Relaxed surfaces of PdS2O7 (Cmcm)

Miller indices refer to the conventional cell with roughly a = 12.4 Å, b = 6.9 Å, c = 5.9 Å. A slab's termination, or an adsorbate's site, needn't be the most stable one. Unless it was free, the lattice is the bulk crystal's, which may come from another functional.

A (100) slab (28 O, 4 Pd and 8 S atoms), relaxed in r2SCAN+rVV10:
40
Lattice="6.1376 0 0 0 6.9862 0 0 0 25.0762" pbc="T T F"
O 1.534 3.223 7.122
O 4.603 3.763 7.122
O 0.301 1.395 8.135
O 2.768 1.395 8.135
S 1.534 2.217 8.106
S 4.603 4.769 8.106
O 3.37 5.591 8.135
O 5.837 5.591 8.135
O 1.534 3.023 9.541
O 4.603 3.964 9.541
Pd 0 0 9.558
Pd 3.069 0 9.558
O 0.298 1.415 10.964
O 2.771 1.415 10.964
S 1.534 2.227 10.985
S 4.603 4.759 10.985
O 3.366 5.572 10.964
O 5.84 5.572 10.964
O 1.534 3.251 11.954
O 4.603 3.735 11.954
O 4.603 0.242 13.123
O 1.534 6.744 13.123
S 4.603 1.266 14.091
O 3.366 2.078 14.112
O 5.84 2.078 14.112
O 0.298 4.908 14.112
O 2.771 4.908 14.112
S 1.534 5.72 14.091
O 4.603 0.47 15.536
Pd 0 3.493 15.518
Pd 3.069 3.493 15.518
O 1.534 6.516 15.536
O 3.37 2.098 16.941
O 5.837 2.098 16.941
O 0.301 4.888 16.941
O 2.768 4.888 16.941
S 4.603 1.276 16.97
S 1.534 5.711 16.97
O 4.603 0.27 17.955
O 1.534 6.716 17.955
